Relaxed structures from a DFT study of the aqueous cleavage of the Sc-O bond of Sc(OH)2(H2O)-OSc(OH)2(H2O) (a cluster model of Sc2O3) by HF; 3 further explicit waters

They can include metastable forms and fragments. Learned potentials proposed many of the starting structures.

The reactants' complex (1 F, 15 H, 10 O and 2 Sc atoms, singlet), relaxed in B3LYP-D4 in a continuum of water:
28
pbc="F F F"
O 0.577 -2.396 1.143
Sc -0.789 -0.967 1.533
O 0.751 0.266 2.445
O -2.064 -1.858 2.713
O -1.196 -0.812 -0.492
Sc 0.212 -0.306 -1.968
O -0.013 -0.743 -3.857
O 1.852 0.691 -1.452
O -0.943 1.545 -2.087
F -1.243 2.731 0.105
O 1.089 -2.219 -1.359
O 1.265 2.161 0.75
O -1.964 0.904 1.679
H 1.309 -2.634 1.728
H 1.581 -0.183 2.67
H -1.955 -2.771 3.014
H 0.349 2.471 0.532
H 0.669 -0.754 -4.542
H -2.086 -0.484 -0.691
H -1.087 2.063 -1.222
H -0.717 2.19 -2.774
H 0.981 -2.364 -0.348
H -1.707 1.671 1.067
H 1.538 1.646 -0.058
H 2.693 0.229 -1.333
H 2.014 -2.402 -1.581
H 1.002 1.041 1.828
H -2.119 1.284 2.557

The products' complex (1 F, 15 H, 10 O and 2 Sc atoms, singlet), relaxed in B3LYP-D4 in a continuum of water:
28
pbc="F F F"
O -2.084 1.186 -0.786
Sc -1.314 1.637 1.052
O -2.797 2.813 1.664
O -1.283 -0.294 1.678
O -0.317 2.222 3.047
Sc 0.996 -1.356 -1.743
O 0.365 -2.978 -2.679
O -0.38 -1.876 -0.108
O 1.782 0.088 -0.26
F 2.168 -0.72 -3.16
O -0.459 0.1 -2.359
O 2.604 -2.58 -0.764
O 0.453 2.228 0.241
H -2.98 0.836 -0.889
H -2.786 3.307 2.495
H -0.98 -0.511 2.57
H 2.902 -3.374 -1.236
H 1.014 2.884 0.677
H 0.537 1.811 3.255
H 2.072 -0.253 0.599
H 1.275 0.959 -0.063
H 3.408 -2.146 -0.436
H -1.157 0.544 -1.716
H -0.847 2.143 3.856
H -1.074 -2.527 -0.286
H -0.194 0.772 -3.004
H -0.185 -3.664 -2.277
H -0.736 -1.252 0.63

An intermediate (1 F, 15 H, 10 O and 2 Sc atoms, singlet), relaxed in B3LYP-D4 in a continuum of water:
28
pbc="F F F"
O -1.315 -1.62 -1.221
Sc -1.871 -0.852 0.569
O -2.763 0.867 -0.596
O -0.862 -2.168 1.742
O -0.446 0.604 1.116
Sc 0.886 1.47 -0.237
O 2.514 0.258 0.713
O 2.413 2.152 -1.744
O 0.89 -0.306 -1.58
F 1.473 2.979 0.828
O -0.672 2.228 -1.266
O 1.725 -2.196 1.277
O -3.713 -1.152 1.252
H -1.894 -1.492 -1.986
H -2.002 1.466 -0.911
H -1.22 -3.052 1.907
H 0.735 -2.214 1.484
H 2.946 0.645 1.49
H -0.022 0.394 1.962
H 0.042 -0.871 -1.504
H 1.635 -0.921 -1.508
H 2.348 1.85 -2.665
H 2.248 -0.677 0.972
H 2.159 -2.592 2.047
H 2.643 3.094 -1.787
H -0.613 2.449 -2.206
H -3.379 1.438 -0.112
H -3.882 -1.781 1.966

An intermediate (1 F, 15 H, 10 O and 2 Sc atoms, singlet), relaxed in B3LYP-D4 in a continuum of water:
28
pbc="F F F"
O -2.908 1.717 0.376
Sc -1.032 1.941 -0.245
O -0.858 3.902 -0.406
O 0.39 1.565 1.211
O -1.037 -0.507 -0.098
Sc 0.773 -1.879 -0.774
O 0.517 -0.723 -2.568
O 0.757 -2.57 1.349
O 2.392 -2.818 -1.326
F -0.537 -3.233 -1.228
O 1.913 -0.211 0.115
O -0.525 -0.521 2.535
O -0.639 1.466 -2.184
H -3.499 2.481 0.43
H -1.118 4.552 0.261
H 0.852 2.317 1.609
H -1.105 -0.362 3.294
H 1.29 -0.608 -3.14
H -1.862 -0.83 -0.497
H 0.32 -1.925 1.96
H 3.291 -2.466 -1.275
H -0.153 0.363 2.244
H 1.385 0.521 0.588
H -1.135 -0.645 0.879
H 0.351 -3.433 1.527
H 2.649 -0.447 0.699
H 0.055 0.212 -2.47
H -0.524 2.142 -2.866
